Relaxed structures: Fm-3m Ag(110) on Pm-3m CsCl(110)

2 cells of Ag(110) on 1 of CsCl(110), with [001] along [001]; the film is strained by +0.2% and +0.2% in the plane and +0.0% along its normal. The learned potential PET-MAD placed the film on the substrate, for up to three pairs of terminations. DFT then relaxed up to 6 Å on each side of the interface, with the rest of the substrate held and the rest of the film rigid, and the same atoms of each slab alone.

The interface (Ag16Cl7Cs7), relaxed in r2SCAN+rVV10:
30
Lattice="4.0925 0 0 0 5.7877 0 0 0 43.2" pbc="T T F"
Cs 0.004 -0.001 6.554
Cl 2.047 2.89 6.574
Cl 2.044 0.001 9.42
Cs 0.008 2.9 9.442
Cs 0 0 12.353
Cl 2.046 2.894 12.353
Cl 2.046 0 15.247
Cs 0 2.894 15.247
Cs 0 0 18.14
Cl 2.046 2.894 18.14
Cl 2.049 0.008 21.023
Cs 0.003 2.902 21.028
Cs 0 0.01 23.909
Cl 2.047 2.909 23.887
Ag 2.051 2.982 26.598
Ag 2.051 0.089 26.843
Ag 0.005 1.555 28.049
Ag 0.005 4.412 28.044
Ag 2.052 2.986 29.494
Ag 2.052 0.092 29.603
Ag 0.006 1.549 30.978
Ag 0.005 4.423 30.977
Ag 2.052 0.093 32.448
Ag 2.052 2.987 32.448
Ag 0.004 1.542 33.868
Ag 0.004 4.436 33.868
Ag 2.049 0.093 35.368
Ag 2.049 2.987 35.368
Ag 0.001 1.54 36.684
Ag 0.001 4.433 36.684

The strained slab of Fm-3m Ag(110) alone (Ag16), relaxed in r2SCAN+rVV10:
16
Lattice="4.0925 0 0 0 5.7877 0 0 0 23.04" pbc="T T F"
Ag 2.05 0.097 6.561
Ag 2.05 2.991 6.561
Ag 0.005 1.544 7.878
Ag 0.005 4.438 7.878
Ag 2.053 0.097 9.377
Ag 2.053 2.991 9.377
Ag 0.007 1.543 10.795
Ag 0.007 4.437 10.795
Ag 2.054 0.096 12.243
Ag 2.054 2.989 12.243
Ag 0.007 1.545 13.663
Ag 0.007 4.439 13.663
Ag 2.051 0.096 15.163
Ag 2.051 2.99 15.163
Ag 0.003 1.542 16.479
Ag 0.003 4.436 16.479
